Relaxed structures from a DFT study of the Σ37 (743)[-111] symmetric tilt grain boundary in fcc Al

They can include metastable forms and reference structures, such as a clean host or a free molecule. Learned potentials proposed many of the starting structures, and made any amorphous part.

The cleaved cell (Al120), relaxed in r2SCAN:
120
Lattice="6.9189 0 0 -2.3063 9.9198 0 0 0 41.6803" pbc="T T F"
Al 2.169 2.009 6.892
Al 2.147 4.751 7.07
Al 2.122 7.536 7.284
Al 4.363 0.433 7.484
Al 4.433 3.298 7.76
Al 4.4 6.079 7.959
Al 4.376 8.866 8.162
Al -0.221 1.759 8.258
Al -0.202 4.606 8.533
Al -0.225 7.41 8.769
Al 2.073 0.262 9.059
Al 2.11 3.119 9.384
Al 2.105 5.942 9.595
Al 2.093 8.752 9.81
Al 4.411 1.639 10.037
Al 4.418 4.459 10.29
Al 4.412 7.266 10.507
Al 6.714 0.173 10.696
Al -0.202 2.976 10.895
Al -0.193 5.79 11.142
Al -0.2 8.588 11.385
Al 2.115 1.483 11.626
Al 2.108 4.323 11.878
Al 2.112 7.154 12.104
Al 4.421 0.037 12.341
Al 4.429 2.845 12.58
Al 4.427 5.668 12.816
Al 4.424 8.482 13.036
Al -0.187 1.379 13.254
Al -0.187 4.201 13.483
Al -0.193 7.018 13.73
Al -0.198 9.821 13.964
Al 2.109 2.716 14.172
Al 2.112 5.561 14.411
Al 2.098 8.375 14.668
Al 4.416 1.243 14.916
Al 4.424 4.061 15.125
Al 4.414 6.876 15.361
Al 4.408 9.68 15.565
Al -0.197 2.601 15.787
Al -0.194 5.44 16.037
Al -0.215 8.223 16.32
Al 2.117 1.108 16.492
Al 2.121 3.934 16.651
Al 2.11 6.813 16.969
Al 2.095 9.564 17.312
Al 4.432 2.46 17.495
Al 4.438 5.284 17.704
Al 4.387 8.075 17.932
Al -0.204 0.96 18.029
Al -0.215 3.858 18.297
Al -0.192 6.632 18.689
Al 2.103 2.365 18.935
Al -0.228 9.435 18.86
Al 2.083 5.163 19.055
Al 2.017 7.934 19.824
Al 4.287 0.871 19.965
Al 4.431 3.742 20.161
Al 4.52 6.545 20.303
Al -0.249 2.203 20.384
Al 4.355 9.36 20.38
Al 2.405 2.382 21.581
Al 2.446 5.242 21.558
Al 0.158 9.455 21.618
Al 0.145 6.689 21.703
Al 0.175 3.936 22.312
Al 0.23 0.954 22.63
Al 4.791 8.074 22.699
Al 4.818 5.302 22.849
Al 4.824 2.475 22.934
Al 2.49 9.585 23.192
Al 2.482 6.85 23.638
Al 2.522 3.942 23.909
Al 2.551 1.135 24.051
Al 0.191 8.262 24.204
Al 0.202 5.488 24.541
Al 0.193 2.639 24.784
Al -2.107 9.693 25.036
Al 4.8 6.888 25.222
Al 4.817 4.08 25.414
Al 4.815 1.267 25.623
Al 2.487 8.405 25.913
Al 2.499 5.576 26.161
Al 2.502 2.735 26.39
Al 0.19 9.845 26.595
Al 0.187 7.052 26.833
Al 0.186 4.231 27.074
Al 0.186 1.409 27.315
Al 4.8 8.499 27.549
Al 4.797 5.685 27.763
Al 4.806 2.875 27.98
Al 4.795 0.07 28.224
Al 2.49 7.177 28.46
Al 2.49 4.358 28.685
Al 2.486 1.53 28.918
Al 0.183 8.636 29.151
Al 0.173 5.817 29.372
Al 0.175 2.996 29.636
Al 0.153 0.179 29.855
Al 4.794 7.282 30.109
Al 4.771 4.452 30.33
Al 4.769 1.661 30.559
Al 2.453 8.745 30.808
Al 2.458 5.967 31.014
Al 2.46 3.127 31.218
Al 2.437 0.328 31.449
Al 0.157 7.427 31.698
Al 0.154 4.609 31.892
Al 0.116 1.78 32.198
Al 4.73 8.927 32.398
Al 4.752 6.038 32.628
Al 4.741 3.239 32.983
Al 4.724 0.456 33.112
Al 2.461 4.768 33.525
Al 2.441 7.588 33.509
Al 2.392 1.944 33.777
Al 0.108 9.09 33.986
Al 0.136 6.184 34.217
Al 0.196 3.457 34.39
Al 4.848 7.668 34.788
